Relaxed structures from a DFT study of interstitial C at the metastable form of the coincidence interface of Si-terminated NiSi2(111) with N-terminated TiN(111)

They can include metastable forms and reference structures, such as a clean host or a free molecule. Learned potentials proposed many of the starting structures, and made any amorphous part.

A slab (CN48Ni36Si72Ti36), relaxed in r2SCAN with the first 45 atoms held:
193
Lattice="9.52 3.2978 0 -7.616 6.5957 0 0 0 37.06" pbc="T T F"
Ti 0.23 1.734 12.432
Ti 2.212 3.739 12.417
Ti -0.53 4.455 12.404
Ti -3.425 4.989 12.533
Ti -6.394 5.539 12.548
Ti -2.58 2.3 12.554
Ti 7.956 2.834 12.62
Ti 5.018 3.283 12.619
Ti 4.136 5.991 12.556
Ti 1.374 6.605 12.563
Ti -1.523 7.114 12.591
Ti -4.482 7.619 12.559
N 1.815 2.122 13.595
N -0.968 2.896 13.588
N 1.079 4.915 13.586
N 6.617 3.94 13.657
N -1.768 5.422 13.721
N 0.097 7.712 13.653
N -2.883 8.163 13.653
N 0.018 0.171 13.757
N -3.869 3.402 13.806
N 3.673 4.339 13.753
N -4.79 5.954 13.805
N 2.978 7.175 13.816
Si -5.063 4.414 14.689
Si 0.92 1.249 14.901
Si -1.271 4.122 14.89
Si 2.285 4.577 14.89
Si 6.45 4.294 15.331
Si 0.495 7.688 15.328
Si -3.096 7.839 15.33
Ni -3.22 3.271 15.869
Ni -4.995 6.576 15.873
Ni 2.54 6.683 15.871
Ni 0.652 3.313 16.087
Ni 8.339 3.252 16.106
Ni 4.474 3.402 16.109
Ni -1.339 6.583 16.13
Si -1.232 2.18 16.622
Si 2.574 2.246 16.631
Si 0.606 5.511 16.635
Si 6.363 2.216 16.683
Si -3.17 5.428 16.709
Si 4.391 5.565 16.71
Si 2.633 8.836 16.715
N 0.004 0.007 6.516
N 4.776 1.659 6.526
N 1.918 2.204 6.501
N -0.951 2.757 6.5
N -3.806 3.308 6.518
N 6.666 3.854 6.527
N 3.822 4.407 6.515
N 0.964 4.966 6.5
N -1.897 5.514 6.511
N -4.75 6.053 6.518
N 2.866 7.162 6.52
N 0.007 7.716 6.526
Ti 1.592 0.561 7.322
Ti -1.262 1.108 7.33
Ti 3.501 2.761 7.33
Ti 0.643 3.31 7.297
Ti -2.212 3.861 7.318
Ti -5.069 4.409 7.335
Ti 5.408 4.957 7.342
Ti 2.549 5.506 7.322
Ti -0.311 6.06 7.326
Ti -3.167 6.612 7.337
Ti 1.593 8.253 7.342
Ti 6.355 2.21 7.362
N 0.315 1.655 8.838
N 2.24 3.852 8.838
N -0.625 4.42 8.835
N -2.549 2.211 8.867
N 7.932 2.769 8.885
N 5.084 3.298 8.885
N -3.481 4.96 8.879
N -6.343 5.509 8.883
N 4.133 6.053 8.883
N 1.288 6.622 8.866
N -1.567 7.162 8.881
N -4.426 7.69 8.865
Ti 0.003 0.01 10.014
Ti 1.913 2.192 9.978
Ti -0.959 2.765 9.973
Ti -3.813 3.312 10.034
Ti 3.82 4.407 10.013
Ti 0.976 4.97 9.973
Ti -1.896 5.514 9.998
Ti -4.751 6.047 10.035
Ti 2.873 7.166 10.043
Ti 6.653 3.863 10.066
Ti 0.024 7.722 10.061
Ti -2.845 8.24 10.06
N 1.581 0.55 11.249
N 0.642 3.308 11.178
N -2.216 3.877 11.239
N 2.562 5.499 11.249
N 6.355 2.213 11.346
N 3.509 2.708 11.268
N -5.07 4.408 11.297
N 8.212 4.427 11.269
N 5.385 4.946 11.3
N -0.27 6.092 11.258
N -3.146 6.6 11.29
N 1.592 8.277 11.3
Si -3.194 3.299 18.177
Si -5.033 6.577 18.181
Si 2.565 6.648 18.179
Si 0.656 3.311 18.301
Si 8.322 3.316 18.313
Si 4.428 3.358 18.316
Si -1.273 6.561 18.331
Ni -1.291 2.227 19.026
Ni 2.567 2.163 19.028
Ni 6.361 2.218 19.011
Ni 0.69 5.54 19.037
Ni -3.18 5.466 19.078
Ni 4.435 5.551 19.081
Ni 2.592 8.808 19.089
Si 0.642 1.123 19.792
Si -1.238 4.415 19.789
Si 2.556 4.391 19.789
Si 6.345 4.422 19.796
Si -3.149 7.684 19.802
Si 0.659 7.723 19.809
Si -5.064 4.414 19.86
Si -1.26 2.216 21.356
Si 2.57 2.18 21.357
Si 6.36 2.22 21.355
Si -3.167 5.493 21.382
Si 0.673 5.522 21.362
Si 4.457 5.53 21.384
Si 2.561 8.8 21.394
Ni 0.645 1.113 22.127
Ni -1.231 4.424 22.115
Ni 2.57 4.375 22.119
Ni 6.36 4.419 22.13
Ni -3.136 7.691 22.134
Ni -5.069 4.419 22.197
Ni 0.627 7.72 22.155
Si -3.143 3.325 22.907
Si 0.651 3.306 22.9
Si 4.48 3.289 22.922
Si 8.262 3.323 22.928
Si -5.052 6.627 22.936
Si 2.537 6.591 22.885
Si -1.254 6.601 22.966
Si 0.654 1.107 24.483
Si -5.069 4.432 24.506
Si -1.246 4.416 24.466
Si 2.574 4.373 24.46
Si 6.384 4.42 24.471
Si -3.126 7.699 24.488
Si 0.619 7.712 24.502
Ni -3.145 3.344 25.2
Ni 0.654 3.295 25.206
Ni 4.515 3.292 25.236
Ni 8.271 3.326 25.249
Ni -5.039 6.647 25.247
Ni 2.517 6.578 25.159
Ni -1.264 6.581 25.313
Si 4.456 5.519 25.937
Si -1.288 2.219 26.032
Si 2.571 8.798 25.965
Si 2.6 2.232 26.061
Si 0.644 5.477 26.07
Si -1.19 8.79 26.125
Si -3.201 5.525 26.153
Si 0.624 3.217 27.499
Si 2.492 6.534 27.499
Si 4.584 3.306 27.613
Si -3.222 3.354 27.58
Si 8.348 3.358 27.73
Si -1.305 6.548 27.715
Si -5.105 6.754 27.71
Ni 4.41 5.546 28.142
Ni 2.616 8.719 28.154
Ni -1.408 2.293 28.285
Ni 2.704 2.371 28.325
Ni 0.647 5.395 28.384
Ni -1.122 8.745 28.423
Ni -3.325 5.499 28.482
Ni 0.656 1.207 28.815
Si -1.378 4.439 29.119
Si 6.28 4.423 29.149
Si -3.122 7.747 29.122
Si 0.87 7.555 29.224
Si 2.695 4.495 29.292
Si 4.306 7.499 29.484
Si 0.679 3.232 29.969
C 2.523 8.022 30.09
Si -6.996 6.468 30.515
Si 4.565 5.365 30.586

A slab (CN48Ni36Si72Ti36), relaxed in r2SCAN with the first 45 atoms held:
193
Lattice="9.52 3.2978 0 -7.616 6.5957 0 0 0 37.06" pbc="T T F"
Ti 0.23 1.734 12.432
Ti 2.212 3.739 12.417
Ti -0.53 4.455 12.404
Ti -3.425 4.989 12.533
Ti -6.394 5.539 12.548
Ti -2.58 2.3 12.554
Ti 7.956 2.834 12.62
Ti 5.018 3.283 12.619
Ti 4.136 5.991 12.556
Ti 1.374 6.605 12.563
Ti -1.523 7.114 12.591
Ti -4.482 7.619 12.559
N 1.815 2.122 13.595
N -0.968 2.896 13.588
N 1.079 4.915 13.586
N 6.617 3.94 13.657
N -1.768 5.422 13.721
N 0.097 7.712 13.653
N -2.883 8.163 13.653
N 0.018 0.171 13.757
N -3.869 3.402 13.806
N 3.673 4.339 13.753
N -4.79 5.954 13.805
N 2.978 7.175 13.816
Si -5.063 4.414 14.689
Si 0.92 1.249 14.901
Si -1.271 4.122 14.89
Si 2.285 4.577 14.89
Si 6.45 4.294 15.331
Si 0.495 7.688 15.328
Si -3.096 7.839 15.33
Ni -3.22 3.271 15.869
Ni -4.995 6.576 15.873
Ni 2.54 6.683 15.871
Ni 0.652 3.313 16.087
Ni 8.339 3.252 16.106
Ni 4.474 3.402 16.109
Ni -1.339 6.583 16.13
Si -1.232 2.18 16.622
Si 2.574 2.246 16.631
Si 0.606 5.511 16.635
Si 6.363 2.216 16.683
Si -3.17 5.428 16.709
Si 4.391 5.565 16.71
Si 2.633 8.836 16.715
N 0.004 0.007 6.516
N 4.776 1.659 6.526
N 1.918 2.204 6.501
N -0.951 2.757 6.5
N -3.806 3.308 6.519
N 6.666 3.854 6.528
N 3.822 4.407 6.516
N 0.964 4.966 6.5
N -1.897 5.514 6.512
N -4.75 6.053 6.518
N 2.866 7.162 6.52
N 0.007 7.716 6.527
Ti 1.592 0.562 7.322
Ti -1.262 1.108 7.331
Ti 3.501 2.761 7.33
Ti 0.643 3.31 7.297
Ti -2.212 3.862 7.318
Ti -5.069 4.409 7.335
Ti 5.408 4.957 7.342
Ti 2.549 5.506 7.322
Ti -0.311 6.06 7.326
Ti -3.167 6.612 7.337
Ti 1.592 8.253 7.342
Ti 6.355 2.21 7.362
N 0.315 1.655 8.839
N 2.24 3.852 8.838
N -0.625 4.42 8.835
N -2.549 2.211 8.867
N 7.932 2.769 8.886
N 5.084 3.298 8.885
N -3.481 4.961 8.879
N -6.343 5.509 8.883
N 4.133 6.053 8.883
N 1.288 6.622 8.866
N -1.567 7.162 8.881
N -4.426 7.69 8.865
Ti 0.003 0.01 10.014
Ti 1.913 2.192 9.978
Ti -0.96 2.765 9.973
Ti -3.813 3.313 10.035
Ti 3.819 4.407 10.012
Ti 0.976 4.97 9.973
Ti -1.896 5.514 9.998
Ti -4.752 6.046 10.036
Ti 2.873 7.166 10.043
Ti 6.653 3.863 10.066
Ti 0.024 7.722 10.062
Ti -2.845 8.24 10.06
N 1.581 0.55 11.249
N 0.642 3.308 11.178
N -2.216 3.877 11.238
N 2.562 5.499 11.249
N 6.355 2.213 11.346
N 3.509 2.708 11.267
N -5.07 4.408 11.297
N 8.212 4.427 11.269
N 5.385 4.946 11.3
N -0.27 6.092 11.258
N -3.146 6.6 11.29
N 1.592 8.277 11.3
Si -3.194 3.298 18.178
Si -5.031 6.575 18.18
Si 2.562 6.65 18.181
Si 0.653 3.31 18.3
Si 8.32 3.32 18.313
Si 4.424 3.36 18.316
Si -1.276 6.564 18.331
Ni -1.291 2.228 19.035
Ni 2.565 2.158 19.027
Ni 6.359 2.222 19.012
Ni 0.684 5.54 19.03
Ni -3.176 5.466 19.083
Ni 4.432 5.554 19.082
Ni 2.592 8.814 19.088
Si 0.64 1.125 19.802
Si -1.237 4.415 19.798
Si 2.549 4.388 19.778
Si 6.342 4.424 19.799
Si -3.151 7.685 19.803
Si 0.658 7.724 19.798
Si -5.066 4.418 19.859
Si -1.267 2.219 21.366
Si 2.562 2.178 21.355
Si 6.354 2.22 21.355
Si -3.166 5.493 21.388
Si 0.665 5.519 21.354
Si 4.448 5.534 21.385
Si 2.558 8.811 21.393
Ni -1.229 4.423 22.135
Ni 2.555 4.372 22.095
Ni 6.349 4.418 22.138
Ni -3.142 7.692 22.138
Ni 0.629 7.719 22.134
Ni 0.637 1.123 22.151
Ni -5.074 4.43 22.195
Si -3.152 3.327 22.899
Si 0.652 3.312 22.933
Si 4.455 3.294 22.913
Si 8.252 3.317 22.917
Si -5.06 6.635 22.948
Si 2.532 6.585 22.864
Si -1.253 6.608 22.956
Si 2.542 4.366 24.446
Si 0.643 1.123 24.511
Si -5.084 4.44 24.5
Si -1.245 4.418 24.492
Si 6.361 4.419 24.476
Si -3.146 7.704 24.492
Si 0.617 7.707 24.478
Ni 2.503 6.555 25.125
Ni -3.164 3.348 25.185
Ni 4.465 3.298 25.218
Ni 8.252 3.311 25.232
Ni 0.653 3.308 25.275
Ni -1.261 6.599 25.293
Ni -5.054 6.657 25.27
Si 4.438 5.526 25.918
Si 2.55 8.763 25.912
Si -1.305 2.206 26.005
Si 2.564 2.233 26.119
Si 6.376 2.214 26.071
Si -3.188 5.534 26.11
Si 0.63 5.496 26.092
Si 2.47 6.515 27.516
Si 0.577 3.222 27.634
Si 4.523 3.338 27.583
Si -3.191 3.375 27.563
Si 8.351 3.322 27.717
Si -1.293 6.606 27.701
Si -5.139 6.753 27.771
Ni 4.43 5.588 28.122
Ni 2.619 8.616 28.079
Ni 6.401 2.222 28.343
Ni -1.368 2.281 28.259
Ni 2.633 2.374 28.401
Ni -3.26 5.547 28.409
Ni 0.568 5.482 28.381
Ni 0.582 0.936 28.978
Si 6.314 4.463 29.097
Si -3.153 7.771 29.115
Si -1.429 4.44 29.159
Si 0.72 7.73 29.17
C 1.386 3.806 29.29
Si -5.058 4.386 29.362
Si 2.99 4.563 29.451
Si 0.078 2.769 30.202
Si 2.541 8.973 30.364
Si 4.754 5.572 30.616

A slab (N48Ni36Si72Ti36), relaxed in r2SCAN with the first 45 atoms held:
192
Lattice="9.52 3.2978 0 -7.616 6.5957 0 0 0 37.06" pbc="T T F"
Ti 0.23 1.734 12.432
Ti 2.212 3.739 12.417
Ti -0.53 4.455 12.404
Ti -3.425 4.989 12.533
Ti -6.394 5.539 12.548
Ti -2.58 2.3 12.554
Ti 7.956 2.834 12.62
Ti 5.018 3.283 12.619
Ti 4.136 5.991 12.556
Ti 1.374 6.605 12.563
Ti -1.523 7.114 12.591
Ti -4.482 7.619 12.559
N 1.815 2.122 13.595
N -0.968 2.896 13.588
N 1.079 4.915 13.586
N 6.617 3.94 13.657
N -1.768 5.422 13.721
N 0.097 7.712 13.653
N -2.883 8.163 13.653
N 0.018 0.171 13.757
N -3.869 3.402 13.806
N 3.673 4.339 13.753
N -4.79 5.954 13.805
N 2.978 7.175 13.816
Si -5.063 4.414 14.689
Si 0.92 1.249 14.901
Si -1.271 4.122 14.89
Si 2.285 4.577 14.89
Si 6.45 4.294 15.331
Si 0.495 7.688 15.328
Si -3.096 7.839 15.33
Ni -3.22 3.271 15.869
Ni -4.995 6.576 15.873
Ni 2.54 6.683 15.871
Ni 0.652 3.313 16.087
Ni 8.339 3.252 16.106
Ni 4.474 3.402 16.109
Ni -1.339 6.583 16.13
Si -1.232 2.18 16.622
Si 2.574 2.246 16.631
Si 0.606 5.511 16.635
Si 6.363 2.216 16.683
Si -3.17 5.428 16.709
Si 4.391 5.565 16.71
Si 2.633 8.836 16.715
N 0.004 0.007 6.517
N 4.776 1.659 6.527
N 1.918 2.204 6.502
N -0.952 2.757 6.502
N -3.806 3.308 6.52
N 6.666 3.854 6.529
N 3.822 4.407 6.516
N 0.964 4.966 6.501
N -1.897 5.514 6.513
N -4.75 6.053 6.519
N 2.866 7.162 6.521
N 0.007 7.716 6.528
Ti 1.593 0.562 7.323
Ti -1.262 1.108 7.331
Ti 3.501 2.761 7.331
Ti 0.643 3.31 7.298
Ti -2.212 3.861 7.319
Ti -5.069 4.409 7.336
Ti 5.407 4.958 7.343
Ti 2.549 5.506 7.324
Ti -0.311 6.059 7.327
Ti -3.167 6.613 7.338
Ti 1.592 8.253 7.343
Ti 6.355 2.21 7.362
N 0.315 1.655 8.839
N 2.24 3.852 8.839
N -0.624 4.42 8.835
N -2.549 2.211 8.867
N 7.932 2.769 8.886
N 5.084 3.298 8.886
N -3.481 4.961 8.88
N -6.343 5.509 8.884
N 4.134 6.053 8.884
N 1.288 6.622 8.867
N -1.567 7.162 8.882
N -4.427 7.69 8.866
Ti 0.003 0.011 10.014
Ti 1.914 2.191 9.979
Ti -0.96 2.764 9.975
Ti -3.814 3.313 10.036
Ti 3.819 4.408 10.012
Ti 0.975 4.97 9.973
Ti -1.896 5.513 9.998
Ti -4.752 6.047 10.036
Ti 2.872 7.167 10.044
Ti 6.654 3.864 10.066
Ti 0.024 7.722 10.062
Ti -2.844 8.24 10.061
N 1.581 0.55 11.249
N 0.642 3.308 11.178
N -2.216 3.877 11.239
N 2.562 5.499 11.249
N 6.355 2.213 11.345
N 3.509 2.709 11.268
N -5.07 4.408 11.297
N 8.212 4.426 11.269
N 5.385 4.945 11.3
N -0.27 6.093 11.259
N -3.146 6.6 11.29
N 1.591 8.277 11.301
Si -3.192 3.297 18.177
Si -5.03 6.575 18.179
Si 2.566 6.648 18.179
Si 0.657 3.31 18.301
Si 8.324 3.318 18.314
Si 4.428 3.358 18.316
Si -1.275 6.563 18.33
Ni -1.289 2.227 19.032
Ni 2.568 2.157 19.029
Ni 6.363 2.22 19.013
Ni 0.687 5.542 19.03
Ni -3.178 5.465 19.08
Ni 4.436 5.551 19.083
Ni 2.596 8.808 19.088
Si 0.642 1.12 19.798
Si -1.236 4.417 19.792
Si 2.552 4.389 19.778
Si 6.346 4.422 19.801
Si -3.147 7.683 19.804
Si 0.662 7.724 19.805
Si -5.062 4.414 19.864
Si -1.261 2.218 21.363
Si 2.572 2.175 21.357
Si 6.363 2.221 21.357
Si -3.166 5.492 21.384
Si 0.67 5.525 21.354
Si 4.455 5.527 21.387
Si 2.568 8.803 21.393
Ni 0.642 1.112 22.139
Ni -1.229 4.429 22.119
Ni 2.558 4.371 22.095
Ni 6.358 4.418 22.14
Ni -3.13 7.689 22.14
Ni 0.636 7.724 22.146
Ni -5.066 4.417 22.205
Si -3.137 3.326 22.913
Si 0.649 3.308 22.905
Si 4.465 3.294 22.909
Si 8.259 3.32 22.932
Si -5.052 6.629 22.938
Si 2.536 6.581 22.875
Si -1.242 6.607 22.964
Si 2.555 4.368 24.439
Si 0.651 1.107 24.495
Si -5.069 4.429 24.512
Si -1.247 4.427 24.472
Si 6.372 4.418 24.484
Si -3.126 7.702 24.495
Si 0.631 7.719 24.492
Ni 2.511 6.552 25.145
Ni -3.136 3.343 25.207
Ni 0.644 3.301 25.214
Ni 4.475 3.3 25.213
Ni 8.261 3.325 25.262
Ni -5.037 6.649 25.253
Ni -1.238 6.6 25.309
Si 4.454 5.523 25.923
Si 2.564 8.772 25.92
Si -1.282 2.212 26.057
Si 2.58 2.232 26.082
Si 6.381 2.223 26.09
Si -3.171 5.537 26.116
Si 0.645 5.487 26.096
Si 0.603 3.237 27.499
Si 2.482 6.529 27.532
Si -3.18 3.389 27.586
Si 4.506 3.362 27.597
Si -1.248 6.615 27.72
Si -5.11 6.744 27.74
Si 8.354 3.35 27.772
Ni 4.446 5.597 28.116
Ni 2.621 8.646 28.099
Ni -1.373 2.299 28.322
Ni 6.4 2.244 28.364
Ni 2.628 2.397 28.362
Ni 0.647 5.43 28.423
Ni -3.214 5.565 28.415
Ni 0.652 1.06 28.902
Si -1.349 4.449 29.136
Si -3.152 7.79 29.091
Si 6.263 4.493 29.156
Si 0.723 7.723 29.188
Si -5.062 4.396 29.329
Si 2.694 4.558 29.286
Si 0.678 3.122 29.96
Si 2.49 9.066 30.338
Si 4.509 5.549 30.546
